Relaxed structures: amorphous Si57B33P10 oxide

A learned potential made each cell by melting and quenching, and DFT then relaxed it at 0 K.

A cell of the glass, with its volume free (B11O64P3Si20), relaxed in r2SCAN+rVV10:
98
Lattice="11.5414 0 0 0 11.5414 0 0 0 11.5414" pbc="T T T"
O 4.602 4.434 0.061
O 10.35 8.88 0.147
O 4.083 1.884 0.42
P 7.401 6.982 0.522
O 0.564 1.922 0.558
O 6.111 6.1 0.58
O 2.152 3.673 0.651
B 0.874 3.233 0.823
O 6.563 9.8 0.8
Si 3.742 0.379 0.939
O 8.349 0.136 0.986
B 2.924 7.164 0.969
O 1.276 8.949 1.084
O 11.434 4.025 1.347
Si 11.286 9.444 1.295
O 11.356 11.056 1.287
O 2.135 6.175 1.485
O 2.316 0.337 1.7
Si 0.755 0.761 1.663
O 7.91 7.318 1.837
O 3.317 8.21 1.792
O 4.843 11.404 1.984
B 2.154 8.855 2.139
Si 6.002 10.315 2.266
B 8.346 0.025 2.374
B 11.458 4.627 2.57
O 10.802 8.907 2.742
B 2.159 5.678 2.764
O 7.252 11.047 3.008
O 9.403 0.402 3.126
O 0.306 1.288 3.139
O 10.289 4.845 3.228
O 1.104 4.945 3.195
O 5.47 9.168 3.239
O 1.784 9.224 3.41
O 3.202 6.001 3.575
Si 0.234 9.237 4.01
Si 10.705 0.56 4.056
O 6.689 7.292 4.648
Si 5.503 8.392 4.643
O 11.326 10.684 4.573
B 3.188 6.718 4.74
Si 10.021 5.153 4.799
O 9.148 6.503 4.952
O 4.135 7.646 4.98
O 0.112 8.076 5.089
O 5.952 4.159 5.245
O 10.337 1.438 5.344
O 9.305 3.866 5.46
O 11.394 5.439 5.584
O 2.204 6.598 5.668
Si 7.836 6.972 5.728
Si 0.648 6.789 5.924
O 5.766 9.398 5.902
Si 9.622 2.523 6.291
P 6.25 4.662 6.572
O 7.415 5.713 6.695
O 7.969 8.27 6.716
O 8.252 1.915 6.913
Si 6.585 8.983 7.247
O 5.071 5.43 7.269
B 7.088 2.259 7.531
O 10.631 2.895 7.515
O 0.326 7.135 7.459
O 6.668 3.581 7.628
O 2.401 4.098 7.553
O 0.726 9.775 7.97
O 0.238 0.925 8.128
O 6.305 1.35 8.15
O 5.793 7.861 8.116
B 0.035 2.266 8.246
O 6.768 10.293 8.158
Si 4.963 6.536 8.457
Si 0.227 8.314 8.519
O 3.411 6.942 8.618
P 2.046 3.906 8.945
Si 0.663 11.115 8.907
O 4.405 11.251 8.921
Si 6.015 11.511 8.917
O 10.255 8.502 9.078
O 0.759 3.033 9.179
O 2.112 11.338 9.559
O 3.141 3.155 9.809
O 1.782 5.226 9.792
O 5.448 5.817 9.829
Si 2.377 6.768 9.837
O 1.184 7.84 9.754
B 3.425 11.176 9.872
O 11.034 10.806 10.001
Si 9.992 9.565 10.268
O 6.545 0.144 10.449
O 8.488 10.084 10.399
O 7.901 7.253 10.724
B 5.354 5.454 11.12
O 3.237 7.087 11.184
O 3.755 10.959 11.185
Si 3.503 3.273 11.408
Si 7.491 10.811 11.431

A cell of the glass, with its volume free (B12O66P4Si19), relaxed in r2SCAN+rVV10:
101
Lattice="11.4288 0 0 0 11.4288 0 0 0 11.4288" pbc="T T T"
O 9.509 10.152 0.19
B 3.547 10.59 0.206
O 4.201 9.375 0.711
P 5.733 9.166 0.792
O 0.505 9.786 0.949
O 8.724 4.277 1.064
O 5.141 1.277 1.259
Si 5.111 6.285 1.256
O 2.927 11.319 1.275
O 6.303 5.238 1.54
O 5.824 7.748 1.467
O 6.581 10.135 1.475
Si 10.437 10.285 1.524
O 10.806 0.341 1.97
Si 3.933 0.717 2.216
Si 7.717 4.862 2.197
O 3.852 5.96 2.219
B 10.389 1.516 2.49
O 9.056 1.789 2.544
O 9.899 9.355 2.692
O 3.232 2.043 2.823
O 8.479 6.142 2.828
O 11.322 2.392 2.997
O 7.433 3.715 3.316
O 4.386 11.218 3.48
B 8.981 9.507 3.729
Si 8.475 2.59 3.835
Si 3.516 5.716 3.789
B 10.992 3.372 3.907
O 10.776 6.746 4.085
Si 9.146 6.81 4.142
O 8.596 10.763 4.069
O 0.462 4.356 4.172
O 2.061 6.354 4.169
Si 3.399 2.576 4.327
O 3.576 4.176 4.284
O 8.617 8.342 4.338
O 9.747 3.39 4.486
O 4.741 6.435 4.562
B 7.655 0.119 4.679
Si 0.584 5.883 4.679
O 7.859 1.484 4.818
Si 4.919 0.159 4.969
O 4.623 1.781 5.081
O 2.011 2.19 5.091
O 6.446 11.082 5.08
O 8.625 5.962 5.422
B 5.042 7.006 5.753
O 4.171 10.8 6.164
O 0.542 6.031 6.305
O 6.27 6.877 6.288
B 1.662 2.411 6.368
O 4.122 7.79 6.38
O 0.366 2.785 6.662
Si 7.72 6.343 6.695
O 8.794 10.138 6.842
B 2.989 7.895 7.102
O 2.372 9.112 7.189
O 8.498 7.647 7.331
O 2.606 2.4 7.37
Si 3.431 10.306 7.511
O 7.591 5.044 7.631
Si 1.149 6.031 7.802
O 2.516 6.836 7.824
P 8.307 9.123 7.759
B 3.235 1.385 8.017
O 2.607 0.156 8.056
Si 0.209 3.481 8.113
O 6.81 9.251 8.148
O 10.316 4.483 8.219
O 1.432 4.525 8.326
O 6.326 2.915 8.421
O 4.442 1.53 8.577
O 4.403 9.66 8.645
Si 7.138 4.214 8.944
O 0.026 6.564 8.917
O 5.368 7.186 9.062
B 5.529 2.091 9.165
O 0.19 2.329 9.217
Si 5.632 8.783 9.173
O 9.024 9.187 9.171
P 10.253 5.642 9.337
O 8.994 6.347 9.519
O 9.876 0.328 9.588
O 6.11 5.069 9.846
O 8.326 3.657 9.913
O 0.061 9.735 9.945
B 5.368 6.184 10.004
Si 9.88 10.198 10.046
Si 10.891 1.392 10.28
O 5.818 1.851 10.482
O 10.597 4.816 10.642
O 6.172 9.005 10.693
O 2.41 10.07 10.732
O 4.428 11.389 10.834
O 0.655 0.475 10.982
P 0.984 10.372 11.027
Si 9.369 3.774 11.133
O 4.613 6.288 11.147
B 5.133 1.005 11.341
O 10.125 2.34 11.339

A cell of the glass, with its volume free (B12O68P4Si20), relaxed in r2SCAN+rVV10:
104
Lattice="11.3066 0 0 0 11.3066 0 0 0 11.3066" pbc="T T T"
O 4.087 2.954 0.032
O 1.757 4.077 0.122
O 6.265 3.819 0.236
B 5.392 2.768 0.415
O 1.053 7.511 0.406
Si 3.847 10.674 0.412
P 9.733 2.213 0.539
Si 10.843 8.051 0.613
O 5.86 6.112 0.736
O 8.408 9.723 0.672
O 5.852 1.649 1.022
O 11.211 2.394 0.991
O 5.344 10.604 1.034
B 6.124 0.37 1.41
Si 1.006 3.537 1.443
O 2.832 11.024 1.61
O 8.885 2.56 1.811
O 0.266 4.803 2.123
B 5.949 6.322 2.069
O 7.193 0.117 2.225
O 10.659 8.362 2.172
Si 8.306 10.238 2.193
O 1.987 2.805 2.432
O 5.745 7.615 2.479
O 9.675 10.829 2.784
O 6.235 5.317 2.987
O 7.909 8.973 3.163
Si 2.534 11.229 3.183
O 0.931 11.234 3.341
Si 9.171 2.681 3.408
B 10.647 7.882 3.441
Si 10.953 5.105 3.593
O 10.383 6.577 3.65
O 3.264 1.264 3.681
B 2.62 2.516 3.654
Si 6.531 8.333 3.706
Si 10.729 0.143 3.827
O 9.688 4.152 3.806
O 10.351 1.708 3.891
O 3.676 3.596 3.912
O 3.162 10.07 4.145
O 7.791 2.535 4.228
O 5.726 9.54 4.379
O 10.903 8.697 4.489
Si 6.403 5.549 4.596
O 0.824 4.864 4.701
O 1.674 2.542 4.839
O 6.748 7.113 4.787
Si 4.381 9.921 5.188
P 4.034 3.931 5.339
O 4.94 5.168 5.329
O 10.534 10.839 5.34
B 7.768 3.255 5.41
O 7.381 4.569 5.392
B 10.629 9.501 5.546
P 1.268 3.746 5.708
O 4.734 2.742 6.033
O 4.735 11.294 6.01
O 2.767 4.335 6.141
O 4.039 8.63 6.128
O 8.167 2.655 6.548
O 10.566 6.439 6.511
O 10.447 9.006 6.83
Si 4.82 1.315 6.924
O 0.448 3.501 6.872
O 8.377 7.656 6.906
P 9.919 7.551 7.18
B 7.411 8.524 7.383
Si 4.586 8.042 7.538
O 6.185 7.98 7.52
O 7.656 9.841 7.61
O 6.181 1.501 7.762
O 3.592 1.305 7.944
Si 7.745 1.937 7.92
O 4.075 6.537 7.929
O 8.587 0.611 8.235
B 8.363 10.6 8.521
O 4.079 9.093 8.642
O 9.962 7.522 8.743
O 2.044 10.742 9.027
O 7.99 3.002 9.118
O 3.261 4.214 9.144
O 1.648 8.162 9.234
Si 2.881 0.791 9.296
O 9.135 5.096 9.349
Si 4.005 5.654 9.289
Si 2.72 9.334 9.484
O 0.438 5.887 9.734
O 8.76 10.027 9.665
B 8.857 3.82 9.758
Si 10.162 6.269 9.787
O 2.028 2.025 9.873
O 5.486 5.367 9.875
Si 1.566 6.924 10.294
Si 2.794 3.335 10.437
O 3.085 6.389 10.414
O 3.954 0.408 10.462
O 9.504 3.46 10.929
B 9.267 9.846 10.906
O 3.23 9.342 11.032
O 10.57 9.411 11.074
B 5.875 5.079 11.161
O 9.428 0.916 11.261
O 9.856 6.894 11.267

A cell of the glass, with its volume free (B12O68P4Si20), relaxed in r2SCAN+rVV10:
104
Lattice="11.1676 0 0 0 11.1676 0 0 0 11.1676" pbc="T T T"
O 4.255 2.813 0.243
O 9.276 3.626 0.32
O 10.892 5.527 0.262
Si 5.516 8.968 0.263
O 8.891 8.457 0.381
O 1.902 8.48 0.621
Si 8.163 2.633 1.033
B 4.151 6.797 1.061
O 6.203 10.181 1.096
P 10.248 4.478 1.239
O 4.884 7.912 1.329
O 0.242 3.467 1.503
O 6.94 3.495 1.631
Si 4.071 2.395 1.795
O 4.595 0.882 2.02
O 3.465 6.112 2.003
O 2.518 2.467 2.141
O 11.11 9.334 2.061
O 8.956 1.879 2.218
P 1.273 8.776 2.301
O 9.608 5.049 2.415
Si 5.767 11.021 2.405
O 4.86 3.452 2.741
B 6.158 3.865 2.691
O 1.178 7.226 2.686
Si 1.282 3.269 2.757
O 2.428 9.41 2.936
O 6.91 0.695 3.176
Si 2.34 6.184 3.164
O 1.66 4.724 3.308
O 5.251 9.822 3.433
Si 8.264 1.495 3.639
O 6.654 4.623 3.712
O 0.639 2.322 3.888
O 9.177 0.512 4.498
O 8.008 2.848 4.504
B 7.667 4.202 4.528
O 0.257 10.906 4.479
O 2.982 6.571 4.57
O 2.75 0.887 4.679
B 10.101 10.675 4.682
Si 1.132 1.06 4.781
P 5.516 9.753 4.946
O 7.013 9.472 5.057
O 9.671 9.48 5.196
O 5.213 0.022 5.439
O 8.208 5.07 5.425
O 4.676 8.788 5.723
Si 3.678 0.45 5.936
O 3.23 3.691 6.015
B 8.776 6.156 6.029
O 8.252 7.428 6.009
Si 8.323 9.034 5.964
Si 2.987 6.597 6.173
O 0.887 1.392 6.34
B 4.239 2.997 6.667
O 4.48 6.182 6.697
O 3.019 10.381 6.674
O 1.922 5.492 6.791
O 9.908 5.936 6.783
O 2.62 8.034 6.765
O 4.115 1.673 6.883
B 2.331 4.2 6.932
B 3.56 9.08 6.894
O 10.501 3.3 7.056
O 5.291 3.688 7.199
O 8.13 9.92 7.316
O 9.8 0.753 7.539
Si 11.001 1.816 7.466
Si 10.131 4.687 7.779
Si 5.098 5.206 7.794
O 2.05 3.456 8.03
O 4.307 9.07 8.154
Si 8.572 0.001 8.26
O 6.525 5.728 8.328
O 7.419 1.105 8.544
O 8.777 4.397 8.584
O 0.654 1.785 8.879
B 1.883 2.401 8.875
O 0.073 5.03 8.889
O 4.034 5.013 9.014
Si 7.477 4.89 9.346
O 9.031 7.964 9.255
B 3.73 9.3 9.327
O 2.297 9.264 9.424
O 5.167 1.446 9.725
O 2.854 1.963 9.705
O 9.026 10.584 9.71
Si 6.72 1.908 9.763
O 6.708 3.539 9.761
O 0.959 7.238 9.83
B 3.491 5.452 10.174
Si 0.75 5.65 10.169
Si 9.596 9.184 10.247
B 4.084 2.086 10.258
O 0.039 9.44 10.326
P 1.329 8.617 10.403
O 2.205 5.073 10.526
Si 8.002 7.514 10.493
O 6.552 8.207 10.455
O 4.361 9.584 10.492
O 7.838 5.91 10.571
O 4.209 6.326 10.928
O 7.563 1.586 11.126
